Relaxed crystal structures

Ni3Si8O19 (P1), relaxed in r2SCAN+U:
{"group": "P1", "cell": {"a": 5.061, "b": 5.081, "c": 19.466, "alpha": 88.35, "beta": 94.97, "gamma": 119.87}, "sites": [["Ni", "1a", 0.667, 0, 0], ["Ni", "1a", 0.349, 0.3643, 0.0004], ["Ni", "1a", 0.9849, 0.6359, 0.0003], ["Si", "1a", 0.0409, 0.0073, 0.0989], ["Si", "1a", 0.1684, 0.0092, 0.261], ["Si", "1a", 0.5192, 0.6761, 0.3138], ["Si", "1a", 0.57, 0.6674, 0.4738], ["Si", "1a", 0.9212, 0.3345, 0.5267], ["Si", "1a", 0.9679, 0.3257, 0.6866], ["Si", "1a", 0.3193, -0.0075, 0.7395], ["Si", "1a", 0.2913, -0.0069, 0.9017], ["O", "1a", 0.3203, 0.0046, 0.063], ["O", "1a", 0.0243, 0.3001, 0.0632], ["O", "1a", 0.7288, 0.7091, 0.0632], ["O", "1a", 0.06, 0.0139, 0.181], ["O", "1a", 0.4316, 0.3429, 0.2872], ["O", "1a", 0.8779, 0.9015, 0.3055], ["O", "1a", 0.3067, 0.7839, 0.2695], ["O", "1a", 0.4587, 0.6713, 0.3939], ["O", "1a", 0.8335, 0.0009, 0.5002], ["O", "1a", 0.2803, 0.5591, 0.5186], ["O", "1a", 0.7099, 0.4427, 0.4819], ["O", "1a", 0.8593, 0.3306, 0.6066], ["O", "1a", 0.2315, 0.6588, 0.7133], ["O", "1a", 0.6771, 0.2181, 0.7309], ["O", "1a", 0.1065, 0.1, 0.6951], ["O", "1a", 0.2601, -0.0125, 0.8195], ["O", "1a", 0.0129, -0.0044, 0.9379], ["O", "1a", 0.3084, 0.7, 0.937], ["O", "1a", 0.604, 0.2912, 0.9372]]}

Ni3SiO5 (P-31m), relaxed in r2SCAN+U:
{"group": "P-31m", "cell": {"a": 5.117, "c": 9.407}, "sites": [["Ni", "6k", 0.6535, 0, 0.1294], ["Si", "2e", 0, 0, 0.3305], ["O", "1a", 0, 0, 0], ["O", "2c", "1/3", "2/3", 0], ["O", "6k", 0.2938, 0, 0.2572], ["O", "1b", 0, 0, 0.5]]}

Ni5SiO8 (P-31m), relaxed in r2SCAN+U:
{"group": "P-31m", "cell": {"a": 5.009, "c": 13.524}, "sites": [["Ni", "4h", "1/3", "2/3", 0.2732], ["Ni", "6k", 0.3266, 0, 0.0927], ["Si", "2e", 0, 0, 0.3814], ["O", "1a", 0, 0, 0], ["O", "1b", 0, 0, 0.5], ["O", "2c", "1/3", "2/3", 0], ["O", "6k", 0.3106, 0, 0.3421], ["O", "6k", 0.3554, 0, 0.8283]]}

Ni2SiO4 (P-3), relaxed in r2SCAN+U:
{"group": "P-3", "cell": {"a": 4.949, "c": 13.321}, "sites": [["Ni", "6g", 0.3243, 0.0001, 0.0937], ["Si", "2d", "1/3", "2/3", 0.2702], ["Ni", "2d", "2/3", "1/3", 0.2771], ["Si", "2c", 0, 0, 0.3798], ["O", "1a", 0, 0, 0], ["O", "2d", "1/3", "2/3", -0.0018], ["O", "6g", 0.3594, 0.3858, 0.1878], ["O", "6g", 0.0511, 0.3414, 0.3426], ["O", "1b", 0, 0, 0.5]]}

Ni9Si2O15 (P1), relaxed in r2SCAN+U:
{"group": "P1", "cell": {"a": 5.087, "b": 5.087, "c": 11.451, "alpha": 89.96, "beta": 89.88, "gamma": 60.53}, "sites": [["Ni", "1a", 0, 0, 0], ["Ni", "1a", 0.0012, 0.3445, 0.7764], ["Ni", "1a", 0.3264, 0.0113, 0.5674], ["Ni", "1a", 0.3307, 0.6793, 0.7809], ["Ni", "1a", 0.3357, 0.3347, 0.99], ["Ni", "1a", 0.658, 0.3464, 0.5674], ["Ni", "1a", 0.6671, 0.6689, 0.9896], ["Ni", "1a", 0.6692, 0.0113, 0.7786], ["Ni", "1a", 0.9865, 0.6814, 0.5566], ["Si", "1a", 0.0062, 0.3352, 0.2346], ["Si", "1a", 0.3404, 0.6696, 0.3226], ["O", "1a", 0.0137, 0.0028, 0.6758], ["O", "1a", 0.0998, 0.9978, 0.2744], ["O", "1a", 0.2502, 0.4251, 0.2788], ["O", "1a", 0.3294, 0.6785, 0.4675], ["O", "1a", 0.3303, 0.0269, 0.8812], ["O", "1a", 0.3455, 0.3491, 0.6758], ["O", "1a", 0.3544, 0.6532, 0.0659], ["O", "1a", 0.6429, 0.0347, 0.4884], ["O", "1a", 0.6441, 0.0056, 0.0682], ["O", "1a", 0.6506, 0.6819, 0.6699], ["O", "1a", 0.6751, 0.3518, 0.8816], ["O", "1a", 0.678, 0.5759, 0.283], ["O", "1a", 0.9968, 0.6652, 0.8868], ["O", "1a", 0.9983, 0.3236, 0.4909], ["O", "1a", 0.9983, 0.3407, 0.0894]]}

BiNiO(BO3) (Pnma), relaxed in r2SCAN+U:
{"group": "Pnma", "cell": {"a": 5.857, "b": 6.196, "c": 8.668}, "sites": [["Ni", "4a", 0, 0, 0], ["Bi", "4c", 0.4943, 0.25, 0.8745], ["B", "4c", 0.2996, 0.25, 0.2237], ["O", "4c", 0.0925, 0.25, 0.8621], ["O", "4c", 0.8256, 0.25, 0.1198], ["O", "8d", 0.2852, 0.0594, 0.1388]]}

NaNiBO3 (P213), relaxed in r2SCAN+U:
{"group": "P2_13", "cell": {"a": 6.446}, "sites": [["Na", "4a", 0.1008, 0.1008, 0.1008], ["Ni", "4a", 0.8399, 0.8399, 0.8399], ["B", "4a", 0.445, 0.445, 0.445], ["O", "12b", 0.4696, 0.2785, 0.5764]]}
